Relaxed structures: Im-3m Nb(100) on I-42m Zr3GeO8(001)

5 cells of Nb(100) on 2 of Zr3GeO8(001), with [012] along [110]; the film is strained by −3.8% and −3.8% in the plane and +4.3% along its normal. The learned potential PET-MAD placed the film on the substrate, for up to three pairs of terminations. DFT then relaxed up to 6 Å on each side of the interface, with the rest of the substrate held and the rest of the film rigid, and the same atoms of each slab alone.

The strained slab of Im-3m Nb(100) alone (Nb35), relaxed in r2SCAN+rVV10:
35
Lattice="5.0088 5.0088 0 -5.0088 5.0088 0 0 0 24" pbc="T T F"
Nb 0.064 2.586 6.95
Nb -2.936 3.598 6.952
Nb 4.072 4.596 6.953
Nb 1.059 5.592 6.953
Nb -1.94 6.6 6.951
Nb 2.062 3.606 8.569
Nb -0.943 4.607 8.57
Nb -3.948 5.609 8.57
Nb 3.063 6.61 8.569
Nb 0.06 7.613 8.568
Nb 0.056 2.612 10.246
Nb -2.949 3.614 10.246
Nb 4.063 4.616 10.246
Nb 1.057 5.618 10.245
Nb -1.948 6.621 10.246
Nb 2.057 3.619 12.002
Nb -0.948 4.621 12.002
Nb -3.953 5.622 12.002
Nb 3.059 6.624 12.002
Nb 0.054 7.626 12.002
Nb 0.054 2.616 13.716
Nb -2.952 3.618 13.716
Nb 4.061 4.619 13.716
Nb 1.056 5.621 13.716
Nb -1.95 6.623 13.716
Nb 2.057 3.617 15.413
Nb -0.948 4.619 15.413
Nb -3.953 5.62 15.413
Nb 3.059 6.622 15.413
Nb 0.054 7.624 15.413
Nb 0.053 2.611 17.023
Nb -2.952 3.613 17.023
Nb 4.06 4.615 17.023
Nb 1.055 5.617 17.023
Nb -1.951 6.618 17.023

The interface (Ge8Nb35O64Zr24), relaxed in r2SCAN+rVV10:
131
Lattice="5.0088 5.0088 0 -5.0088 5.0088 0 0 0 46.08" pbc="T T F"
O 1.334 1.342 7.008
O -1.346 3.671 7.007
O 3.663 3.671 7.007
O 1.334 6.351 7.008
Ge 2.499 2.505 7.713
Ge 2.499 7.514 7.713
Zr -0.006 5.011 7.943
Zr 5.003 5.011 7.943
O 1.418 3.585 8.675
O -1.429 6.434 8.674
O 3.58 6.434 8.674
O 1.418 8.594 8.675
O 0.961 0.966 9.61
O -0.971 4.044 9.609
O 4.038 4.044 9.609
O 0.961 5.975 9.61
Zr -0.002 2.507 10.499
Zr -2.508 5.012 10.5
Zr 2.501 5.012 10.5
Zr -0.002 7.516 10.499
O -1.531 1.532 11.43
O -3.479 3.48 11.428
O 1.53 3.48 11.428
O -1.531 6.541 11.43
O 1.069 1.069 12.192
O -1.069 3.94 12.192
O 3.94 3.94 12.192
O 1.069 6.078 12.192
Ge 0 0 13.129
Zr -2.504 2.504 13.129
Zr 2.504 2.504 13.129
Ge 0 5.009 13.129
O -1.069 1.069 14.066
O -3.94 3.94 14.066
O 1.069 3.94 14.066
O -1.069 6.078 14.066
O 1.519 1.519 14.791
O -1.519 3.49 14.791
O 3.49 3.49 14.791
O 1.519 6.528 14.791
Zr 0 2.504 15.742
Zr -2.504 5.009 15.742
Zr 2.504 5.009 15.742
Zr 0 7.513 15.742
O -0.985 0.985 16.694
O -4.023 4.023 16.694
O 0.985 4.023 16.694
O -0.985 5.994 16.694
O 1.435 1.435 17.419
O -1.435 3.573 17.419
O 3.573 3.573 17.419
O 1.435 6.444 17.419
Zr 0 0 18.356
Ge -2.504 2.504 18.356
Ge 2.504 2.504 18.356
Zr 0 5.009 18.356
O -1.435 1.435 19.293
O -3.573 3.573 19.293
O 1.435 3.573 19.293
O -1.435 6.444 19.293
O 0.986 0.986 20.018
O -0.986 4.023 20.018
O 4.023 4.023 20.018
O 0.986 5.994 20.018
Zr 0 2.504 20.97
Zr -2.504 5.009 20.97
Zr 2.504 5.009 20.97
Zr 0 7.513 20.97
O -1.508 1.511 21.908
O 1.516 3.48 21.934
O -1.49 6.511 21.947
O 1.525 8.483 21.896
O -1.079 3.932 22.648
O 3.912 3.94 22.639
O -3.89 6.063 22.66
O 1.1 6.051 22.66
Ge -0.001 10.013 23.528
Ge 0.012 4.985 23.554
Zr -2.479 7.501 23.63
Zr 2.5 7.506 23.587
O -0.999 1.119 24.445
O 1.016 8.893 24.422
O 1.025 3.882 24.518
O -1.004 6.054 24.546
O -1.571 3.44 25.273
O 3.432 3.512 25.318
O 1.526 6.544 25.293
O -3.37 6.513 25.394
Zr -0.09 2.305 26.106
Zr 2.19 4.893 26.224
Zr 0.159 7.801 26.155
Zr -2.11 5.115 26.263
O -3.805 4.28 27.026
O 3.833 5.864 27.049
O 0.347 4.151 27.134
O -1.003 6.506 27.325
Nb 0.58 5.924 28.799
Nb -3.42 3.754 28.949
Nb 3.574 5.154 28.939
Nb -0.395 3.259 28.993
Nb -2.123 7.252 28.958
Nb 0.628 0.993 30.623
Nb -1.427 5 30.648
Nb 1.586 3.988 30.74
Nb 2.612 6.943 30.723
Nb -0.385 7.995 30.707
Nb -2.436 6.935 32.34
Nb -0.425 2.925 32.393
Nb -3.431 3.925 32.354
Nb 3.595 4.948 32.4
Nb 0.573 5.927 32.371
Nb 0.549 0.88 34.088
Nb 1.551 3.885 34.088
Nb -1.454 4.887 34.088
Nb 2.553 6.89 34.088
Nb -0.452 7.892 34.088
Nb -0.453 2.882 35.802
Nb -3.458 3.884 35.802
Nb 3.554 4.886 35.802
Nb 0.549 5.887 35.802
Nb -2.456 6.889 35.802
Nb 0.549 0.878 37.498
Nb 1.551 3.883 37.498
Nb -1.454 4.885 37.498
Nb 2.553 6.888 37.498
Nb -0.453 7.89 37.498
Nb -0.454 2.877 39.109
Nb -3.459 3.879 39.109
Nb 3.554 4.881 39.109
Nb 0.548 5.883 39.109
Nb -2.457 6.884 39.109
